Relaxed surfaces of ReTcB4 (Pmma)

Miller indices refer to the conventional cell with roughly a = 7.4 Å, b = 2.9 Å, c = 5.0 Å. A slab's termination, or an adsorbate's site, needn't be the most stable one. Unless it was free, the lattice is the bulk crystal's, which may come from another functional.

A (001) slab (24 B, 6 Re and 6 Tc atoms), relaxed in r2SCAN:
36
Lattice="2.8957 0 0 0 7.4462 0 0 0 27.9077" pbc="T T F"
B 1.448 0.344 7.441
B 1.448 3.38 7.441
Tc 1.448 5.585 7.406
B 0 4.084 8.018
B 0 7.085 8.018
Re 0 1.862 8.118
B 0 0.343 9.773
B 0 3.38 9.773
Re 0 5.585 9.766
Tc 1.448 1.862 10.583
B 1.448 4.084 10.611
B 1.448 7.086 10.611
B 1.448 0.357 12.279
B 1.448 3.366 12.279
Tc 1.448 5.585 12.295
Re 0 1.862 13.116
B 0 4.083 13.119
B 0 7.086 13.119
B 0 0.36 14.788
B 0 3.363 14.788
Re 0 5.585 14.791
Tc 1.448 1.862 15.612
B 1.448 4.08 15.628
B 1.448 7.089 15.628
B 1.448 0.361 17.297
B 1.448 3.363 17.297
Tc 1.448 5.585 17.325
Re 0 1.862 18.141
B 0 4.066 18.135
B 0 7.103 18.135
Re 0 5.585 19.789
B 0 0.361 19.89
B 0 3.362 19.89
Tc 1.448 1.862 20.502
B 1.448 4.067 20.467
B 1.448 7.103 20.467

A (011) slab (40 B, 10 Re and 10 Tc atoms), relaxed in r2SCAN:
60
Lattice="5.7949 0 0 0 7.4462 0 0 0 25.3899" pbc="T T F"
B 3.628 0.339 7.424
B 3.628 3.384 7.424
Tc 0.727 5.585 7.4
Re 3.624 5.585 7.413
B 0.724 0.347 7.452
B 0.724 3.376 7.452
B 2.176 4.076 8.019
B 5.073 4.088 8.017
B 2.176 7.093 8.019
B 5.073 7.081 8.017
Tc 2.178 1.862 8.113
Re 5.071 1.862 8.113
B 2.176 0.345 9.769
B 5.076 0.342 9.77
B 2.176 3.378 9.769
B 5.076 3.381 9.77
Re 2.171 5.585 9.768
Tc 5.08 5.585 9.772
Tc 0.727 1.862 10.584
Re 3.628 1.862 10.584
B 0.728 4.082 10.609
B 3.626 4.085 10.607
B 0.728 7.087 10.609
B 3.626 7.085 10.607
B 0.728 0.362 12.275
B 3.628 0.358 12.274
B 0.728 3.362 12.275
B 3.628 3.365 12.274
Re 0.73 5.585 12.292
Tc 3.626 5.585 12.294
Re 2.178 1.862 13.098
Tc 5.076 1.862 13.096
B 2.179 4.085 13.115
B 5.075 4.081 13.116
B 2.179 7.085 13.115
B 5.075 7.088 13.116
B 2.179 0.359 14.781
B 5.076 0.362 14.782
B 2.179 3.364 14.781
B 5.076 3.362 14.782
Tc 2.181 5.585 14.805
Re 5.075 5.585 14.806
Re 0.736 1.862 15.622
Tc 3.622 1.862 15.618
B 0.732 4.068 15.621
B 3.626 4.065 15.62
B 0.732 7.101 15.621
B 3.626 7.104 15.62
Tc 0.73 5.585 17.277
Re 3.632 5.585 17.277
B 0.732 0.353 17.371
B 3.629 0.365 17.373
B 0.732 3.37 17.371
B 3.629 3.358 17.373
B 2.183 4.07 17.937
B 2.183 7.1 17.937
Tc 2.18 1.862 17.989
Re 5.079 1.862 17.977
B 5.075 4.063 17.966
B 5.075 7.107 17.966

A (111) slab (40 B, 10 Re and 10 Tc atoms), relaxed in r2SCAN with the first 22 atoms held:
60
Lattice="5.7949 0 0 1.447 7.8573 0 0 0 26.4053" pbc="T T F"
B 0.727 2.131 11.053
B 3.626 2.133 11.055
B 2.176 5.929 11.45
B 5.075 5.926 11.45
B 3.626 4.982 12.014
B 6.522 4.985 12.014
B 0.729 0.92 12.41
B 3.628 0.922 12.411
Re 3.626 7.086 12.723
Tc 6.522 7.086 12.722
Re 0.729 3.024 13.118
Tc 3.628 3.024 13.119
B 2.179 1.333 13.432
B 5.075 1.33 13.43
B 3.628 5.125 13.827
B 6.524 5.128 13.827
B 2.179 4.181 14.391
B 5.075 4.184 14.391
B 2.181 0.122 14.788
B 5.076 0.119 14.787
Re 2.179 6.285 15.1
Tc 5.075 6.285 15.099
B 3.638 2.444 7.743
B 0.726 2.405 7.778
Tc 2.167 0.835 8.058
Re 5.094 0.853 8.068
B 2.167 6.886 8.161
Tc 6.534 4.553 8.447
B 2.183 2.935 8.516
B 5.071 2.963 8.547
Re 3.607 4.568 8.462
B 3.652 6.709 9.089
B 6.481 6.712 9.057
B 5.075 5.788 9.577
B 2.164 5.765 9.666
B 2.181 1.716 10.014
B 5.076 1.727 10.016
Re 3.629 0.029 10.341
Tc 0.731 0.031 10.366
Re 2.172 3.827 10.717
Tc 5.077 3.833 10.715
Tc 2.19 2.223 15.496
Re 5.091 2.222 15.522
B 0.745 0.535 15.81
B 3.626 0.512 15.798
B 2.196 4.337 16.179
B 5.094 4.344 16.224
B 3.679 3.39 16.749
B 0.745 3.408 16.765
B 2.142 7.189 17.237
B 5.084 7.159 17.254
Re 6.531 5.53 17.41
Tc 3.596 5.495 17.451
Re 3.623 1.459 17.818
Tc 0.739 1.469 17.868
B 3.616 7.739 17.905
B 6.508 7.672 18.08
B 3.335 3.57 18.437
B 1.485 3.907 18.514
B 2.208 2.508 19.012

A (102) slab (40 B, 10 Re and 10 Tc atoms), relaxed in r2SCAN:
60
Lattice="2.8957 0 0 0 15.7156 0 0 0 26.9789" pbc="T T F"
B 1.448 13.169 7.655
B 0 13.926 7.841
B 0 2.347 8.403
B 1.448 10.123 8.365
Tc 1.448 3.882 8.623
Re 0 11.787 8.576
Re 0 0.144 8.996
Tc 1.448 7.976 9.045
B 0 9.634 9.124
B 1.448 1.8 9.165
B 1.448 5.861 9.67
B 0 13.754 9.652
B 0 6.777 10.158
B 1.448 14.69 10.205
B 1.448 3.013 10.599
B 0 10.852 10.59
Re 0 4.699 10.938
Tc 1.448 12.563 10.905
Tc 1.448 0.903 11.3
Re 0 8.749 11.285
B 0 2.592 11.623
B 1.448 10.448 11.609
B 0 6.659 12.013
B 1.448 14.516 12.018
B 1.448 7.603 12.583
B 0 15.461 12.585
B 0 3.81 12.991
B 1.448 11.667 12.966
Tc 1.448 5.506 13.286
Re 0 13.358 13.279
Re 0 1.715 13.7
Tc 1.448 9.566 13.692
B 1.448 3.406 14.013
B 0 11.262 13.988
B 1.448 7.47 14.396
B 0 15.326 14.394
B 1.448 0.556 14.961
B 0 8.414 14.966
B 1.448 4.624 15.37
B 0 12.48 15.356
Re 0 6.323 15.694
Tc 1.448 14.17 15.679
Re 0 10.373 16.041
Tc 1.448 2.51 16.074
B 0 4.22 16.389
B 1.448 12.059 16.38
B 1.448 0.382 16.774
B 0 8.296 16.821
B 0 1.318 17.327
B 1.448 9.211 17.309
B 1.448 13.272 17.814
B 0 5.438 17.855
Tc 1.448 7.096 17.933
Re 0 14.928 17.983
Re 0 3.285 18.403
Tc 1.448 11.191 18.356
B 1.448 4.949 18.613
B 0 12.725 18.576
B 0 1.146 19.138
B 1.448 1.903 19.324
